Relaxed structures from a DFT study of P at the coincidence interface of Mo(110) with Si-terminated 3C-SiC(111)

They can include metastable forms and reference structures, such as a clean host or a free molecule. Learned potentials proposed many of the starting structures, and made any amorphous part.

A periodic cell (C40Mo69PSi40), relaxed in r2SCAN with the first 32 atoms held:
150
Lattice="-2.7286 7.7175 0 -10.9142 0 0 0.1092 -0.5503 23.1472" pbc="T T T"
Si -10.949 0.038 20.033
Si -5.492 0.038 20.033
Si -10.917 6.227 20.016
Si -5.46 6.227 20.016
Si -8.182 1.572 20.094
Si -2.725 1.572 20.094
Si -10.912 3.148 20.081
Si -5.455 3.148 20.081
Si -8.202 4.701 20.083
Si -2.745 4.701 20.083
C -7.278 0.025 20.551
C -1.821 0.025 20.551
C -10.006 4.699 20.576
C -4.549 4.699 20.576
C -12.711 6.24 20.667
C -7.254 6.24 20.667
C -10.028 1.592 20.796
C -4.571 1.592 20.796
C -7.26 3.145 20.77
C -1.803 3.145 20.77
Mo -10.318 -0.107 22.623
Mo -4.861 -0.107 22.623
Mo -8.581 2.448 22.64
Mo -3.124 2.448 22.64
Mo -12.339 5.031 22.587
Mo -6.882 5.031 22.587
Mo -7.63 -0.115 22.688
Mo -2.173 -0.115 22.688
Mo -11.343 2.441 22.689
Mo -5.886 2.441 22.689
Mo -9.587 5.02 22.696
Mo -4.13 5.02 22.696
Mo -9.611 1.71 1.723
Mo -6.872 1.726 1.682
Mo -4.152 1.714 1.721
Mo -1.416 1.727 1.687
Mo -10.552 4.278 1.673
Mo -7.818 4.296 1.71
Mo -5.094 4.278 1.673
Mo -2.361 4.294 1.711
Mo -11.462 6.845 1.713
Mo -6.003 6.849 1.711
Mo -8.7 6.866 1.725
Mo -3.242 6.865 1.728
Mo -10.542 0.43 3.928
Mo -7.812 0.431 3.948
Mo -5.087 0.433 3.925
Mo -2.351 0.429 3.948
Mo -11.449 3.002 3.932
Mo -8.717 3 3.914
Mo -5.99 3.002 3.934
Mo -3.258 3.007 3.922
Mo -12.343 5.57 3.935
Mo -9.626 5.583 3.939
Mo -6.883 5.569 3.928
Mo -4.163 5.587 3.94
Mo -9.655 1.722 6.149
Mo -6.911 1.724 6.143
Mo -7.822 4.278 6.143
Mo -11.45 6.861 6.144
Mo -8.718 6.868 6.137
Mo -5.997 6.88 6.125
Mo -4.189 1.734 6.162
Mo -1.447 1.726 6.152
Mo -10.511 4.275 6.157
Mo -5.061 4.276 6.168
Mo -2.347 4.277 6.171
Mo -3.258 6.85 6.163
Mo -6.824 5.571 8.268
Mo -10.611 0.403 8.422
Mo -7.928 0.447 8.353
Mo -5.18 0.456 8.413
Mo -2.458 0.464 8.394
Mo -11.395 2.983 8.425
Mo -8.717 2.99 8.41
Mo -5.97 2.991 8.407
Mo -3.285 3.008 8.421
Mo -12.283 5.48 8.398
Mo -9.562 5.645 8.403
Mo -4.099 5.642 8.425
P -7.439 4.112 10.155
Mo -7.141 -0.121 10.641
Mo -1.617 -0.017 10.649
Mo -9.993 1.568 10.644
Mo -4.38 1.591 10.62
Mo -1.869 3.238 10.618
Mo -10.096 4.594 10.649
Mo -4.964 4.553 10.574
Mo -7.379 6.506 10.61
Mo -12.919 6.232 10.658
Si -8.211 1.601 12.468
Si -2.74 1.591 12.54
Si -10.965 3.118 12.527
Si -5.543 3.085 12.504
Si -8.228 4.658 12.539
Si -2.824 4.674 12.524
Si -10.971 6.216 12.531
Si -5.492 6.238 12.514
Si -10.936 0.042 12.582
Si -5.513 0.088 12.569
C -10.032 1.585 13.147
C -10.037 4.667 13.138
C -4.618 4.661 13.128
C -7.316 6.223 13.124
C -1.842 0.047 13.169
C -7.325 0.051 13.157
C -4.567 1.596 13.156
C -7.321 3.124 13.15
C -1.857 3.141 13.15
C -12.772 6.202 13.169
Si -7.313 0.046 15.041
Si -10.033 1.59 15.038
Si -4.574 1.595 15.046
Si -7.314 3.125 15.04
Si -1.852 3.134 15.043
Si -10.031 4.672 15.039
Si -4.594 4.67 15.029
Si -7.302 6.218 15.035
Si -1.846 0.044 15.052
Si -12.759 6.21 15.051
C -9.119 0.049 15.642
C -3.659 0.05 15.638
C -3.665 3.139 15.648
C -11.841 4.666 15.642
C -6.396 4.669 15.639
C -9.112 6.217 15.637
C -3.66 6.21 15.641
C -6.392 1.585 15.65
C -0.935 1.59 15.65
C -9.124 3.132 15.654
Si -9.109 0.049 17.54
Si -3.652 0.047 17.54
Si -11.837 4.671 17.544
Si -6.385 4.673 17.54
Si -9.111 6.214 17.546
Si -3.656 6.211 17.548
Si -6.39 1.591 17.556
Si -0.933 1.592 17.556
Si -9.118 3.137 17.561
Si -3.66 3.14 17.559
C -10.912 0.049 18.143
C -5.454 0.05 18.143
C -10.93 6.217 18.113
C -5.475 6.217 18.114
C -8.21 1.603 18.175
C -2.753 1.603 18.173
C -10.933 3.122 18.174
C -5.476 3.123 18.169
C -8.183 4.672 18.163
C -2.723 4.672 18.163

A periodic cell (C40Mo69PSi40), relaxed in r2SCAN with the first 32 atoms held:
150
Lattice="-2.7286 7.7175 0 -10.9142 0 0 0.1092 -0.5503 23.1472" pbc="T T T"
Si -10.949 0.038 20.033
Si -5.492 0.038 20.033
Si -10.917 6.227 20.016
Si -5.46 6.227 20.016
Si -8.182 1.572 20.094
Si -2.725 1.572 20.094
Si -10.912 3.148 20.081
Si -5.455 3.148 20.081
Si -8.202 4.701 20.083
Si -2.745 4.701 20.083
C -7.278 0.025 20.551
C -1.821 0.025 20.551
C -10.006 4.699 20.576
C -4.549 4.699 20.576
C -12.711 6.24 20.667
C -7.254 6.24 20.667
C -10.028 1.592 20.796
C -4.571 1.592 20.796
C -7.26 3.145 20.77
C -1.803 3.145 20.77
Mo -10.318 -0.107 22.623
Mo -4.861 -0.107 22.623
Mo -8.581 2.448 22.64
Mo -3.124 2.448 22.64
Mo -12.339 5.031 22.587
Mo -6.882 5.031 22.587
Mo -7.63 -0.115 22.688
Mo -2.173 -0.115 22.688
Mo -11.343 2.441 22.689
Mo -5.886 2.441 22.689
Mo -9.587 5.02 22.696
Mo -4.13 5.02 22.696
Mo -9.61 1.706 1.73
Mo -6.873 1.722 1.694
Mo -4.156 1.706 1.729
Mo -1.421 1.724 1.692
Mo -10.555 4.274 1.682
Mo -7.82 4.291 1.72
Mo -5.098 4.273 1.683
Mo -2.37 4.293 1.723
Mo -11.466 6.843 1.719
Mo -6.005 6.843 1.731
Mo -8.704 6.86 1.736
Mo -3.248 6.864 1.734
Mo -10.557 0.421 3.942
Mo -5.09 0.421 3.946
Mo -11.46 2.995 3.935
Mo -8.719 2.989 3.923
Mo -5.998 2.991 3.942
Mo -3.268 3 3.933
Mo -12.354 5.564 3.943
Mo -6.886 5.555 3.945
Mo -7.812 0.413 3.963
Mo -2.37 0.422 3.975
Mo -9.626 5.574 3.956
Mo -4.176 5.575 3.967
Mo -9.67 1.712 6.146
Mo -6.9 1.713 6.18
Mo -4.202 1.713 6.159
Mo -1.466 1.718 6.17
Mo -10.529 4.27 6.152
Mo -7.828 4.254 6.151
Mo -5.078 4.256 6.202
Mo -2.365 4.276 6.182
Mo -8.713 6.83 6.164
Mo -6 6.838 6.189
Mo -11.458 6.86 6.16
Mo -3.268 6.851 6.164
Mo -10.613 0.423 8.428
Mo -5.162 0.368 8.413
Mo -7.915 0.454 8.375
Mo -2.482 0.484 8.397
P -5.988 2.793 8.437
Mo -11.402 2.989 8.403
Mo -8.749 2.974 8.383
Mo -3.338 3.022 8.443
Mo -6.765 5.309 8.431
Mo -12.274 5.489 8.402
Mo -9.546 5.603 8.406
Mo -4.054 5.701 8.447
Mo -7.122 -0.144 10.63
Mo -1.632 -0.031 10.65
Mo -9.921 1.642 10.622
Mo -4.563 1.686 10.571
Mo -7.244 3.205 10.559
Mo -1.9 3.171 10.606
Mo -10.18 4.601 10.595
Mo -4.65 4.667 10.62
Mo -7.394 6.294 10.591
Mo -12.879 6.298 10.65
Si -5.484 0.067 12.53
Si -8.195 1.592 12.489
Si -2.767 1.597 12.495
Si -10.97 3.13 12.516
Si -5.507 3.152 12.51
Si -8.243 4.691 12.471
Si -2.787 4.694 12.513
Si -10.961 6.224 12.519
Si -5.498 6.238 12.505
Si -10.929 0.072 12.558
C -7.302 0.053 13.143
C -1.848 0.065 13.141
C -10.016 1.608 13.133
C -4.579 1.608 13.121
C -7.31 3.148 13.11
C -1.858 3.141 13.131
C -10.044 4.675 13.127
C -4.589 4.688 13.14
C -7.307 6.232 13.127
C -12.764 6.229 13.157
Si -7.301 0.052 15.031
Si -1.845 0.056 15.031
Si -10.024 1.601 15.03
Si -4.575 1.603 15.025
Si -7.306 3.142 15.017
Si -1.849 3.139 15.027
Si -10.03 4.681 15.024
Si -4.575 4.687 15.03
Si -12.753 6.223 15.041
Si -7.299 6.224 15.022
C -9.11 0.059 15.633
C -3.658 0.06 15.623
C -6.39 1.599 15.632
C -0.929 1.597 15.636
C -9.113 3.143 15.637
C -3.66 3.143 15.639
C -11.84 4.674 15.631
C -6.387 4.677 15.625
C -9.108 6.224 15.63
C -3.652 6.227 15.636
Si -9.105 0.054 17.535
Si -3.65 0.054 17.53
Si -6.388 1.598 17.547
Si -0.929 1.597 17.549
Si -11.836 4.676 17.536
Si -6.382 4.677 17.533
Si -9.109 6.219 17.54
Si -3.653 6.22 17.543
Si -9.112 3.143 17.553
Si -3.657 3.143 17.553
C -10.908 0.055 18.14
C -5.453 0.056 18.137
C -10.928 6.221 18.109
C -5.473 6.222 18.108
C -8.206 1.608 18.17
C -2.75 1.607 18.168
C -10.929 3.126 18.166
C -5.473 3.128 18.165
C -8.179 4.677 18.158
C -2.722 4.677 18.158

A slab (C40Mo70PSi40, net moment 2.8 μB), relaxed in r2SCAN with the first 32 atoms held:
151
Lattice="-2.7286 7.7175 0 -10.9142 0 0 0 0 34.14" pbc="T T F"
Si -5.492 0.038 13.994
Si -0.035 0.038 13.994
Si -10.912 3.148 14.042
Si -5.455 3.148 14.042
Si -8.202 4.701 14.045
Si -2.745 4.701 14.045
Si -10.917 6.227 13.978
Si -5.46 6.227 13.978
Si -8.182 1.572 14.055
Si -2.725 1.572 14.055
C -7.278 0.025 14.513
C -1.821 0.025 14.513
C -10.006 4.699 14.537
C -4.549 4.699 14.537
C -12.711 6.24 14.628
C -7.254 6.24 14.628
C -7.26 3.145 14.731
C -1.803 3.145 14.731
C -10.028 1.592 14.758
C -4.571 1.592 14.758
Mo -12.339 5.031 16.548
Mo -6.882 5.031 16.548
Mo -11.343 2.441 16.65
Mo -8.581 2.448 16.601
Mo -5.886 2.441 16.65
Mo -3.124 2.448 16.601
Mo -13.046 7.61 16.584
Mo -10.358 7.602 16.65
Mo -7.589 7.61 16.584
Mo -4.901 7.602 16.65
Mo -9.587 5.02 16.657
Mo -4.13 5.02 16.657
P -3.689 0.05 4.771
Si -2.793 4.683 6.442
Si -0.078 0.044 6.534
Si -5.345 0.054 6.488
Si -2.863 1.462 6.492
Si -8.226 1.591 6.473
Si -10.97 3.119 6.46
Si -5.515 3.134 6.526
Si -8.23 4.692 6.544
Si -10.951 6.218 6.465
Si -5.591 6.357 6.494
C -7.247 0.046 6.995
C -1.905 3.083 6.985
C -4.626 4.739 6.997
C -10.043 1.585 7.081
C -7.325 3.132 7.099
C -10.056 4.669 7.082
C -12.768 6.215 7.068
C -1.844 0.05 7.206
C -4.608 1.631 7.204
C -7.332 6.202 7.21
Si -1.873 3.116 8.948
Si -7.286 0.045 8.954
Si -10.04 1.594 8.986
Si -7.317 3.131 9.004
Si -10.045 4.674 8.987
Si -4.592 4.701 8.962
Si -12.763 6.216 8.974
Si -1.843 0.05 9.054
Si -4.596 1.609 9.053
Si -7.317 6.212 9.058
C -9.107 0.05 9.57
C -3.667 0.058 9.643
C -6.411 1.587 9.63
C -0.938 1.603 9.622
C -9.129 3.137 9.615
C -3.671 3.16 9.606
C -11.862 4.657 9.573
C -6.387 4.664 9.619
C -9.131 6.218 9.62
C -3.652 6.215 9.617
Si -9.106 0.048 11.48
Si -3.655 0.052 11.517
Si -6.402 1.589 11.522
Si -0.934 1.603 11.516
Si -9.121 3.14 11.518
Si -3.66 3.151 11.515
Si -11.848 4.668 11.486
Si -6.38 4.669 11.508
Si -9.124 6.217 11.511
Si -3.653 6.212 11.51
C -10.91 0.055 12.101
C -5.461 0.05 12.117
C -8.217 1.603 12.143
C -2.755 1.611 12.143
C -10.935 3.128 12.139
C -5.477 3.119 12.14
C -8.184 4.674 12.129
C -2.724 4.675 12.134
C -10.941 6.215 12.076
C -5.473 6.217 12.087
Mo -9.497 1.16 18.832
Mo -6.761 1.178 18.795
Mo -4.041 1.159 18.834
Mo -1.303 1.176 18.792
Mo -10.442 3.724 18.786
Mo -7.707 3.745 18.82
Mo -4.987 3.726 18.782
Mo -2.249 3.745 18.821
Mo -11.346 6.298 18.823
Mo -8.592 6.312 18.837
Mo -5.893 6.299 18.826
Mo -3.132 6.312 18.839
Mo -8.605 2.449 21.035
Mo -5.872 2.45 21.037
Mo -3.148 2.45 21.014
Mo -11.334 2.45 21.037
Mo -12.23 5.015 21.045
Mo -6.783 5.021 21.029
Mo -13.15 7.592 21.025
Mo -7.703 7.599 21.042
Mo -9.513 5.034 21.052
Mo -4.054 5.027 21.051
Mo -10.423 7.584 21.06
Mo -4.968 7.591 21.059
Mo -1.328 1.165 23.25
Mo -6.786 1.147 23.274
Mo -9.515 1.164 23.275
Mo -4.065 1.154 23.276
Mo -10.42 3.75 23.279
Mo -7.694 3.735 23.273
Mo -4.964 3.731 23.254
Mo -2.229 3.744 23.274
Mo -11.332 6.317 23.285
Mo -8.604 6.297 23.287
Mo -5.883 6.31 23.254
Mo -3.139 6.304 23.256
Mo -8.603 2.448 25.471
Mo -5.892 2.442 25.494
Mo -3.146 2.448 25.511
Mo -11.316 2.455 25.494
Mo -12.246 5.032 25.54
Mo -9.525 5.026 25.523
Mo -6.797 5.026 25.505
Mo -4.065 5.024 25.478
Mo -13.14 7.587 25.503
Mo -10.413 7.588 25.523
Mo -7.691 7.581 25.54
Mo -4.957 7.589 25.479
Mo -1.293 1.118 27.63
Mo -9.6 1.225 27.61
Mo -4.001 1.182 27.568
Mo -6.818 1.294 27.571
Mo -10.394 3.601 27.568
Mo -7.603 3.67 27.613
Mo -2.292 3.714 27.568
Mo -5.002 3.777 27.63
Mo -5.765 6.286 27.633
Mo -3.257 6.329 27.632

A slab (C40Mo69PSi40, net moment 2 μB), relaxed in r2SCAN with the first 32 atoms held:
150
Lattice="-2.7286 7.7175 0 -10.9142 0 0 0 0 34.14" pbc="T T F"
Si -5.492 0.038 13.994
Si -0.035 0.038 13.994
Si -10.912 3.148 14.042
Si -5.455 3.148 14.042
Si -8.202 4.701 14.045
Si -2.745 4.701 14.045
Si -10.917 6.227 13.978
Si -5.46 6.227 13.978
Si -8.182 1.572 14.055
Si -2.725 1.572 14.055
C -7.278 0.025 14.513
C -1.821 0.025 14.513
C -10.006 4.699 14.537
C -4.549 4.699 14.537
C -12.711 6.24 14.628
C -7.254 6.24 14.628
C -7.26 3.145 14.731
C -1.803 3.145 14.731
C -10.028 1.592 14.758
C -4.571 1.592 14.758
Mo -12.339 5.031 16.548
Mo -6.882 5.031 16.548
Mo -11.343 2.441 16.65
Mo -8.581 2.448 16.601
Mo -5.886 2.441 16.65
Mo -3.124 2.448 16.601
Mo -13.046 7.61 16.584
Mo -10.358 7.602 16.65
Mo -7.589 7.61 16.584
Mo -4.901 7.602 16.65
Mo -9.587 5.02 16.657
Mo -4.13 5.02 16.657
Si -5.511 0.048 6.502
Si -0.054 0.048 6.502
Si -8.242 1.587 6.505
Si -2.785 1.587 6.505
Si -10.969 3.136 6.501
Si -5.512 3.136 6.501
Si -8.239 4.677 6.5
Si -2.782 4.677 6.5
Si -10.966 6.224 6.502
Si -5.509 6.224 6.502
C -7.318 0.047 7.099
C -1.861 0.047 7.099
C -10.051 1.594 7.099
C -4.594 1.594 7.099
C -7.324 3.131 7.096
C -1.867 3.131 7.096
C -10.049 4.68 7.095
C -4.592 4.68 7.095
C -12.776 6.221 7.094
C -7.318 6.221 7.094
Si -7.311 0.047 8.999
Si -1.854 0.047 8.999
Si -10.044 1.594 9.001
Si -4.587 1.594 9.001
Si -7.317 3.132 8.998
Si -1.86 3.132 8.998
Si -10.041 4.679 8.997
Si -4.584 4.679 8.997
Si -12.766 6.221 8.996
Si -7.309 6.221 8.996
C -9.122 0.054 9.606
C -3.665 0.054 9.605
C -6.401 1.59 9.619
C -0.944 1.59 9.62
C -9.128 3.137 9.62
C -3.671 3.137 9.62
C -11.852 4.671 9.606
C -6.395 4.671 9.606
C -9.117 6.221 9.612
C -3.66 6.221 9.612
Si -9.112 0.05 11.498
Si -3.655 0.05 11.498
Si -6.395 1.593 11.516
Si -0.937 1.593 11.516
Si -9.121 3.14 11.52
Si -3.664 3.14 11.52
Si -11.844 4.674 11.501
Si -6.387 4.675 11.5
Si -9.115 6.217 11.507
Si -3.658 6.217 11.507
C -10.913 0.052 12.111
C -5.456 0.053 12.111
C -8.213 1.604 12.144
C -2.756 1.604 12.143
C -10.937 3.124 12.139
C -5.48 3.124 12.139
C -8.185 4.675 12.132
C -2.728 4.674 12.132
C -10.934 6.219 12.082
C -5.477 6.219 12.082
Mo -9.495 1.162 18.837
Mo -6.762 1.18 18.796
Mo -4.042 1.159 18.835
Mo -1.3 1.178 18.792
Mo -10.439 3.726 18.784
Mo -7.707 3.746 18.819
Mo -4.987 3.729 18.782
Mo -2.249 3.745 18.823
Mo -11.348 6.298 18.825
Mo -8.593 6.313 18.837
Mo -5.891 6.3 18.827
Mo -3.133 6.316 18.835
Mo -11.337 2.453 21.044
Mo -8.604 2.452 21.038
Mo -5.874 2.454 21.036
Mo -3.145 2.453 21.012
Mo -12.226 5.023 21.038
Mo -6.786 5.026 21.032
Mo -13.147 7.595 21.029
Mo -7.703 7.602 21.042
Mo -9.515 5.034 21.051
Mo -4.048 5.028 21.056
Mo -10.419 7.588 21.064
Mo -4.965 7.59 21.058
Mo -1.323 1.17 23.245
Mo -4.961 3.744 23.237
Mo -5.883 6.315 23.25
Mo -6.79 1.148 23.273
Mo -9.509 1.168 23.278
Mo -4.069 1.154 23.26
Mo -7.691 3.739 23.285
Mo -2.223 3.745 23.275
Mo -10.416 3.755 23.286
Mo -11.332 6.315 23.289
Mo -8.606 6.298 23.284
Mo -3.137 6.313 23.272
Mo -11.316 2.449 25.495
Mo -8.597 2.45 25.494
Mo -5.867 2.458 25.471
Mo -3.144 2.469 25.464
Mo -9.522 5.034 25.536
Mo -6.797 5.038 25.508
Mo -4.061 5.03 25.472
Mo -13.125 7.593 25.522
Mo -10.402 7.595 25.522
Mo -7.683 7.595 25.52
Mo -4.973 7.607 25.48
Mo -12.243 5.028 25.574
P -3.997 1.168 27.544
Mo -6.693 1.351 27.542
Mo -1.362 1.125 27.583
Mo -9.569 1.243 27.601
Mo -10.406 3.57 27.586
Mo -7.618 3.667 27.586
Mo -4.956 3.739 27.593
Mo -2.34 3.672 27.569
Mo -5.727 6.327 27.593
Mo -3.265 6.317 27.623

A slab (C40Mo69PSi40, net moment 2 μB), relaxed in r2SCAN with the first 32 atoms held:
150
Lattice="-2.7286 7.7175 0 -10.9142 0 0 0 0 34.14" pbc="T T F"
Si -5.492 0.038 13.994
Si -0.035 0.038 13.994
Si -10.912 3.148 14.042
Si -5.455 3.148 14.042
Si -8.202 4.701 14.045
Si -2.745 4.701 14.045
Si -10.917 6.227 13.978
Si -5.46 6.227 13.978
Si -8.182 1.572 14.055
Si -2.725 1.572 14.055
C -7.278 0.025 14.513
C -1.821 0.025 14.513
C -10.006 4.699 14.537
C -4.549 4.699 14.537
C -12.711 6.24 14.628
C -7.254 6.24 14.628
C -7.26 3.145 14.731
C -1.803 3.145 14.731
C -10.028 1.592 14.758
C -4.571 1.592 14.758
Mo -12.339 5.031 16.548
Mo -6.882 5.031 16.548
Mo -11.343 2.441 16.65
Mo -8.581 2.448 16.601
Mo -5.886 2.441 16.65
Mo -3.124 2.448 16.601
Mo -13.046 7.61 16.584
Mo -10.358 7.602 16.65
Mo -7.589 7.61 16.584
Mo -4.901 7.602 16.65
Mo -9.587 5.02 16.657
Mo -4.13 5.02 16.657
Si -5.511 0.048 6.502
Si -0.054 0.048 6.502
Si -8.242 1.587 6.505
Si -2.785 1.587 6.505
Si -10.97 3.136 6.501
Si -5.512 3.136 6.501
Si -8.239 4.677 6.5
Si -2.782 4.677 6.5
Si -10.966 6.224 6.502
Si -5.509 6.224 6.502
C -7.318 0.047 7.099
C -1.861 0.047 7.099
C -10.051 1.594 7.099
C -4.594 1.594 7.099
C -7.324 3.131 7.096
C -1.867 3.131 7.096
C -10.049 4.68 7.095
C -4.592 4.68 7.095
C -12.776 6.221 7.095
C -7.319 6.221 7.094
Si -7.311 0.047 8.999
Si -1.854 0.047 8.999
Si -10.044 1.594 9.001
Si -4.587 1.594 9.001
Si -7.317 3.132 8.998
Si -1.86 3.132 8.998
Si -10.041 4.679 8.997
Si -4.584 4.679 8.997
Si -12.766 6.221 8.996
Si -7.309 6.221 8.996
C -9.122 0.054 9.606
C -3.665 0.054 9.605
C -6.401 1.59 9.619
C -0.944 1.59 9.62
C -9.128 3.137 9.62
C -3.671 3.137 9.62
C -11.852 4.671 9.606
C -6.395 4.671 9.606
C -9.117 6.221 9.612
C -3.66 6.221 9.612
Si -3.655 0.05 11.498
Si -9.112 0.05 11.498
Si -6.395 1.593 11.516
Si -0.937 1.593 11.516
Si -9.121 3.14 11.52
Si -3.664 3.14 11.52
Si -11.844 4.674 11.501
Si -6.387 4.674 11.5
Si -9.115 6.217 11.507
Si -3.658 6.217 11.507
C -10.914 0.053 12.111
C -5.456 0.052 12.111
C -8.213 1.604 12.144
C -2.756 1.604 12.143
C -10.937 3.124 12.139
C -5.48 3.124 12.139
C -8.185 4.675 12.132
C -2.728 4.674 12.132
C -10.934 6.219 12.082
C -5.477 6.219 12.082
Mo -9.499 1.158 18.833
Mo -6.762 1.176 18.794
Mo -4.041 1.158 18.834
Mo -1.303 1.175 18.794
Mo -10.442 3.721 18.786
Mo -7.707 3.746 18.822
Mo -4.988 3.725 18.782
Mo -2.248 3.741 18.822
Mo -11.35 6.295 18.823
Mo -8.592 6.31 18.839
Mo -5.895 6.301 18.821
Mo -3.134 6.309 18.841
Mo -11.336 2.447 21.04
Mo -8.606 2.446 21.033
Mo -5.87 2.45 21.037
Mo -3.148 2.449 21.016
Mo -12.231 5.012 21.044
Mo -6.78 5.017 21.033
Mo -4.049 5.035 21.044
Mo -13.147 7.595 21.032
Mo -7.704 7.597 21.04
Mo -9.519 5.033 21.056
Mo -10.424 7.584 21.061
Mo -4.97 7.589 21.063
Mo -4.959 3.733 23.246
Mo -6.801 1.138 23.261
Mo -9.521 1.156 23.271
Mo -4.071 1.151 23.28
Mo -1.328 1.164 23.257
Mo -10.417 3.74 23.291
Mo -7.693 3.743 23.258
Mo -2.23 3.742 23.277
Mo -11.342 6.312 23.284
Mo -8.605 6.299 23.274
Mo -5.884 6.316 23.267
Mo -3.142 6.301 23.268
Mo -5.874 2.489 25.427
Mo -11.329 2.447 25.511
Mo -8.585 2.448 25.471
Mo -3.137 2.436 25.519
Mo -9.521 5.031 25.515
Mo -4.07 5.017 25.496
Mo -6.815 5.05 25.499
Mo -13.133 7.586 25.525
Mo -10.401 7.585 25.515
Mo -7.724 7.601 25.544
Mo -4.959 7.589 25.502
Mo -12.244 5.025 25.553
Mo -4.066 1.169 27.545
Mo -9.482 1.264 27.546
P -6.769 1.343 27.491
Mo -7.679 3.726 27.541
Mo -1.315 1.133 27.642
Mo -10.398 3.606 27.566
Mo -5.023 3.724 27.612
Mo -2.292 3.679 27.587
Mo -5.776 6.258 27.63
Mo -3.273 6.289 27.629

A slab (C40Mo69PSi40, net moment 2 μB), relaxed in r2SCAN with the first 32 atoms held:
150
Lattice="-2.7286 7.7175 0 -10.9142 0 0 0 0 34.14" pbc="T T F"
Si -5.492 0.038 13.994
Si -0.035 0.038 13.994
Si -10.912 3.148 14.042
Si -5.455 3.148 14.042
Si -8.202 4.701 14.045
Si -2.745 4.701 14.045
Si -10.917 6.227 13.978
Si -5.46 6.227 13.978
Si -8.182 1.572 14.055
Si -2.725 1.572 14.055
C -7.278 0.025 14.513
C -1.821 0.025 14.513
C -10.006 4.699 14.537
C -4.549 4.699 14.537
C -12.711 6.24 14.628
C -7.254 6.24 14.628
C -7.26 3.145 14.731
C -1.803 3.145 14.731
C -10.028 1.592 14.758
C -4.571 1.592 14.758
Mo -12.339 5.031 16.548
Mo -6.882 5.031 16.548
Mo -11.343 2.441 16.65
Mo -8.581 2.448 16.601
Mo -5.886 2.441 16.65
Mo -3.124 2.448 16.601
Mo -13.046 7.61 16.584
Mo -10.358 7.602 16.65
Mo -7.589 7.61 16.584
Mo -4.901 7.602 16.65
Mo -9.587 5.02 16.657
Mo -4.13 5.02 16.657
Si -5.511 0.048 6.502
Si -0.054 0.048 6.502
Si -8.242 1.587 6.505
Si -2.785 1.587 6.505
Si -10.969 3.136 6.501
Si -5.512 3.136 6.501
Si -8.239 4.677 6.5
Si -2.781 4.677 6.5
Si -10.966 6.224 6.502
Si -5.509 6.224 6.502
C -7.318 0.047 7.099
C -1.861 0.047 7.098
C -10.051 1.593 7.099
C -4.594 1.593 7.099
C -7.324 3.131 7.096
C -1.867 3.131 7.096
C -10.049 4.68 7.095
C -4.592 4.68 7.095
C -12.776 6.221 7.094
C -7.318 6.221 7.094
Si -7.311 0.047 8.999
Si -1.854 0.047 8.998
Si -10.044 1.594 9.001
Si -4.587 1.594 9.001
Si -7.317 3.132 8.998
Si -1.86 3.132 8.998
Si -10.041 4.679 8.997
Si -4.584 4.679 8.997
Si -12.766 6.221 8.996
Si -7.309 6.221 8.996
C -9.122 0.053 9.605
C -3.665 0.053 9.605
C -6.401 1.59 9.619
C -0.944 1.59 9.619
C -9.128 3.137 9.62
C -3.671 3.137 9.62
C -11.852 4.671 9.606
C -6.395 4.671 9.606
C -9.117 6.22 9.612
C -3.66 6.22 9.611
Si -9.112 0.05 11.498
Si -3.655 0.05 11.498
Si -6.394 1.593 11.516
Si -0.937 1.593 11.516
Si -9.121 3.14 11.52
Si -3.663 3.139 11.52
Si -11.844 4.674 11.501
Si -6.387 4.674 11.5
Si -9.115 6.217 11.507
Si -3.657 6.217 11.507
C -10.913 0.052 12.111
C -5.456 0.052 12.111
C -8.213 1.604 12.144
C -2.756 1.604 12.143
C -10.937 3.123 12.139
C -5.48 3.123 12.139
C -8.185 4.674 12.132
C -2.728 4.674 12.132
C -10.934 6.219 12.082
C -5.477 6.219 12.082
Mo -9.499 1.159 18.83
Mo -6.763 1.179 18.795
Mo -4.045 1.159 18.836
Mo -1.303 1.176 18.795
Mo -10.445 3.726 18.787
Mo -7.708 3.745 18.825
Mo -4.988 3.728 18.779
Mo -2.25 3.742 18.82
Mo -11.348 6.297 18.823
Mo -8.596 6.312 18.835
Mo -5.896 6.298 18.826
Mo -3.131 6.313 18.838
Mo -11.332 2.449 21.046
Mo -8.611 2.454 21.03
Mo -5.877 2.45 21.035
Mo -3.151 2.451 21.012
Mo -12.233 5.013 21.041
Mo -6.796 5.025 21.038
Mo -13.151 7.591 21.027
Mo -7.704 7.599 21.037
Mo -9.519 5.036 21.056
Mo -4.058 5.025 21.051
Mo -10.427 7.587 21.057
Mo -4.97 7.589 21.056
Mo -1.338 1.164 23.245
Mo -4.966 3.741 23.244
Mo -9.522 1.168 23.274
Mo -6.797 1.152 23.262
Mo -4.061 1.158 23.265
Mo -7.692 3.733 23.264
Mo -10.421 3.754 23.289
Mo -2.223 3.753 23.278
Mo -11.336 6.323 23.28
Mo -8.609 6.303 23.288
Mo -5.885 6.309 23.253
Mo -3.147 6.305 23.258
Mo -8.596 2.427 25.447
Mo -5.88 2.462 25.447
P -10.372 7.492 25.395
Mo -11.331 2.442 25.488
Mo -3.137 2.456 25.505
Mo -9.523 4.992 25.512
Mo -6.807 5.035 25.514
Mo -4.078 5.016 25.473
Mo -13.157 7.593 25.476
Mo -7.721 7.596 25.497
Mo -4.97 7.581 25.475
Mo -12.23 5.049 25.574
Mo -6.818 1.22 27.416
Mo -4.042 1.174 27.543
Mo -1.313 1.088 27.633
Mo -9.642 1.185 27.576
Mo -10.392 3.529 27.571
Mo -7.591 3.583 27.618
Mo -5.039 3.736 27.638
Mo -2.303 3.699 27.561
Mo -5.799 6.25 27.619
Mo -3.292 6.294 27.62
